Relaxed surfaces of Zr3Si (P42/n)

Miller indices refer to the conventional cell with roughly a = 11.0 Å, c = 5.4 Å. A slab's termination, or an adsorbate's site, needn't be the most stable one. Unless it was free, the lattice is the bulk crystal's, which may come from another functional.

A (101) slab with OH added as an adsorbate (HOSi16Zr48), relaxed in RPBE with the first 32 atoms held:
66
Lattice="11.0964 0 0 0 12.3733 0 0 0 24.3156" pbc="T T F"
Si 2.358 0.893 6.36
Zr 7.42 9.534 6.517
Zr 8.075 6.271 6.686
Zr 1.871 3.56 6.823
Zr 4.847 2.119 7.09
Zr 10.245 8.23 7.092
Zr 4.248 11.355 7.109
Si 10.661 5.369 7.172
Zr 1.371 10.857 7.386
Zr 10.833 1.055 7.504
Si 6.091 4.577 7.59
Zr 5.28 7.308 7.57
Zr 8.676 3.5 7.823
Zr 7.395 0.284 7.929
Zr 1.781 6.61 8.285
Si 3.256 9.093 8.33
Si 7.894 8.063 8.646
Zr 9.245 10.567 8.876
Zr 2.486 1.418 9.096
Zr 3.745 4.483 9.145
Zr 5.948 9.925 9.184
Si 5.034 0.267 9.328
Zr 0.377 3.717 9.351
Zr 6.365 2.644 9.721
Zr 9.88 6.424 9.682
Si 0.51 11.836 9.724
Zr 0.712 8.902 9.811
Zr 6.79 5.896 9.947
Zr 9.477 1.272 10.257
Zr 3.067 10.966 10.399
Si 8.784 3.97 10.507
Zr 4.018 7.575 10.552
Si 2.318 3.296 11.317
Zr 7.081 12.058 11.261
Zr 8.016 8.667 11.417
Zr 1.608 5.995 11.517
Zr 4.309 1.365 11.869
Zr 10.378 10.736 11.994
Zr 1.218 0.839 12.13
Zr 4.738 4.611 12.101
Si 10.586 7.803 12.104
Zr 10.736 3.559 12.462
Si 6.04 6.993 12.503
Zr 5.142 9.712 12.632
Zr 7.359 2.784 12.676
Zr 8.607 5.847 12.703
Zr 1.854 9.067 12.922
Si 3.2 11.576 13.168
Zr 9.321 0.652 13.528
Si 7.835 10.54 13.48
Zr 2.441 3.768 14.014
Zr 3.691 6.923 14
Si 5.008 2.677 14.228
Zr 0.305 6.199 14.33
Zr 5.816 12.318 14.25
Zr 9.743 8.822 14.435
Si 0.451 1.887 14.635
Zr 6.307 5.106 14.723
Zr 6.837 8.275 14.711
Zr 0.851 11.396 14.723
Zr 9.252 3.722 14.979
Zr 3.029 0.975 15.143
O 2.258 5.675 15.348
Zr 3.68 10.1 15.289
Si 8.782 6.394 15.433
H 2.398 5.64 16.309

A (101) slab with OH added as an adsorbate (HOSi16Zr48), relaxed in RPBE with the first 32 atoms held:
66
Lattice="11.0964 0 0 0 12.3733 0 0 0 24.3156" pbc="T T F"
Si 2.358 0.893 6.36
Zr 7.42 9.534 6.517
Zr 8.075 6.271 6.686
Zr 1.871 3.56 6.823
Zr 4.847 2.119 7.09
Zr 10.245 8.23 7.092
Zr 4.248 11.355 7.109
Si 10.661 5.369 7.172
Zr 1.371 10.857 7.386
Zr 10.833 1.055 7.504
Si 6.091 4.577 7.59
Zr 5.28 7.308 7.57
Zr 8.676 3.5 7.823
Zr 7.395 0.284 7.929
Zr 1.781 6.61 8.285
Si 3.256 9.093 8.33
Si 7.894 8.063 8.646
Zr 9.245 10.567 8.876
Zr 2.486 1.418 9.096
Zr 3.745 4.483 9.145
Zr 5.948 9.925 9.184
Si 5.034 0.267 9.328
Zr 0.377 3.717 9.351
Zr 6.365 2.644 9.721
Zr 9.88 6.424 9.682
Si 0.51 11.836 9.724
Zr 0.712 8.902 9.811
Zr 6.79 5.896 9.947
Zr 9.477 1.272 10.257
Zr 3.067 10.966 10.399
Si 8.784 3.97 10.507
Zr 4.018 7.575 10.552
Si 2.314 3.289 11.312
Zr 7.083 12.058 11.252
Zr 8.021 8.66 11.403
Zr 1.61 5.994 11.56
Zr 4.31 1.37 11.874
Zr 10.359 10.737 11.981
Zr 1.208 0.831 12.123
Zr 4.741 4.617 12.098
Si 10.58 7.824 12.125
Zr 10.722 3.533 12.469
Si 6.064 7.002 12.498
Zr 5.142 9.722 12.626
Zr 7.355 2.786 12.673
Zr 8.613 5.843 12.705
Zr 1.862 9.091 12.895
Si 3.192 11.592 13.193
Zr 9.32 0.658 13.506
Si 7.837 10.525 13.457
Zr 3.707 6.988 13.893
Zr 2.429 3.754 13.997
Si 5.014 2.683 14.227
Zr 5.822 12.317 14.248
Zr 0.265 6.186 14.308
Zr 9.769 8.872 14.537
Si 0.463 1.852 14.636
Zr 6.262 5.145 14.73
Zr 6.818 8.293 14.725
Zr 0.782 11.337 14.793
Zr 9.242 3.727 14.989
Zr 3.058 1.004 15.174
Zr 3.7 10.11 15.3
Si 8.746 6.398 15.433
O 10.605 10.197 16.116
H 10.082 10.503 16.872

A (101) slab with N added as an adsorbate (NSi16Zr48), relaxed in RPBE with the first 32 atoms held:
65
Lattice="11.0964 0 0 0 12.3733 0 0 0 24.3156" pbc="T T F"
Si 2.358 0.893 6.36
Zr 7.42 9.534 6.517
Zr 8.075 6.271 6.686
Zr 1.871 3.56 6.823
Zr 4.847 2.119 7.09
Zr 10.245 8.23 7.092
Zr 4.248 11.355 7.109
Si 10.661 5.369 7.172
Zr 1.371 10.857 7.386
Zr 10.833 1.055 7.504
Si 6.091 4.577 7.59
Zr 5.28 7.308 7.57
Zr 8.676 3.5 7.823
Zr 7.395 0.284 7.929
Zr 1.781 6.61 8.285
Si 3.256 9.093 8.33
Si 7.894 8.063 8.646
Zr 9.245 10.567 8.876
Zr 2.486 1.418 9.096
Zr 3.745 4.483 9.145
Zr 5.948 9.925 9.184
Si 5.034 0.267 9.328
Zr 0.377 3.717 9.351
Zr 6.365 2.644 9.721
Zr 9.88 6.424 9.682
Si 0.51 11.836 9.724
Zr 0.712 8.902 9.811
Zr 6.79 5.896 9.947
Zr 9.477 1.272 10.257
Zr 3.067 10.966 10.399
Si 8.784 3.97 10.507
Zr 4.018 7.575 10.552
Zr 7.08 12.056 11.245
Si 2.32 3.308 11.331
Zr 8.007 8.667 11.418
Zr 1.584 5.998 11.471
Zr 4.311 1.367 11.853
Zr 10.358 10.745 11.978
Zr 1.211 0.839 12.119
Zr 4.766 4.595 12.087
Si 10.579 7.809 12.111
Zr 10.741 3.568 12.468
Si 6.039 6.991 12.507
Zr 5.127 9.715 12.646
Zr 7.363 2.784 12.68
Zr 8.597 5.844 12.706
Zr 1.835 9.128 12.914
Si 3.196 11.597 13.171
Zr 9.321 0.657 13.527
Si 7.822 10.555 13.461
Zr 3.668 6.913 14.036
Zr 2.457 3.798 14.063
Si 5.005 2.646 14.219
Zr 5.805 12.315 14.266
Zr 0.3 6.2 14.371
Zr 9.708 8.846 14.438
Si 0.457 1.879 14.617
Zr 6.295 5.1 14.726
Zr 6.861 8.287 14.708
Zr 0.841 11.411 14.737
N 2.234 5.708 14.871
Zr 9.244 3.725 14.992
Zr 3.035 0.933 15.208
Zr 3.644 10.158 15.304
Si 8.74 6.388 15.449

A (101) slab with N added as an adsorbate (NSi16Zr48), relaxed in RPBE with the first 32 atoms held:
65
Lattice="11.0964 0 0 0 12.3733 0 0 0 24.3156" pbc="T T F"
Si 2.358 0.893 6.36
Zr 7.42 9.534 6.517
Zr 8.075 6.271 6.686
Zr 1.871 3.56 6.823
Zr 4.847 2.119 7.09
Zr 10.245 8.23 7.092
Zr 4.248 11.355 7.109
Si 10.661 5.369 7.172
Zr 1.371 10.857 7.386
Zr 10.833 1.055 7.504
Si 6.091 4.577 7.59
Zr 5.28 7.308 7.57
Zr 8.676 3.5 7.823
Zr 7.395 0.284 7.929
Zr 1.781 6.61 8.285
Si 3.256 9.093 8.33
Si 7.894 8.063 8.646
Zr 9.245 10.567 8.876
Zr 2.486 1.418 9.096
Zr 3.745 4.483 9.145
Zr 5.948 9.925 9.184
Si 5.034 0.267 9.328
Zr 0.377 3.717 9.351
Zr 6.365 2.644 9.721
Zr 9.88 6.424 9.682
Si 0.51 11.836 9.724
Zr 0.712 8.902 9.811
Zr 6.79 5.896 9.947
Zr 9.477 1.272 10.257
Zr 3.067 10.966 10.399
Si 8.784 3.97 10.507
Zr 4.018 7.575 10.552
Si 2.313 3.284 11.307
Zr 7.064 12.064 11.26
Zr 8.017 8.669 11.417
Zr 1.598 5.971 11.526
Zr 4.291 1.334 11.893
Zr 10.322 10.762 11.971
Zr 1.216 0.822 12.139
Zr 4.763 4.582 12.08
Si 10.604 7.807 12.107
Zr 10.723 3.526 12.45
Si 6.1 6.971 12.488
Zr 5.118 9.69 12.636
Zr 7.356 2.78 12.684
Zr 8.684 5.859 12.727
Zr 1.797 9.135 12.862
Si 3.186 11.534 13.269
Zr 9.289 0.651 13.539
Si 7.759 10.536 13.468
Zr 3.749 6.942 13.887
Zr 2.402 3.779 13.966
Si 4.981 2.679 14.234
Zr 5.804 12.347 14.26
Zr 9.686 8.885 14.406
Zr 0.551 6.678 14.514
Si 0.425 1.916 14.636
Zr 6.349 5.094 14.724
Zr 6.789 8.261 14.735
Zr 0.776 11.482 14.732
N 2.224 8.045 14.911
Zr 9.309 3.778 14.994
Zr 2.988 1.018 15.153
Si 8.852 6.455 15.442
Zr 3.354 9.749 15.354
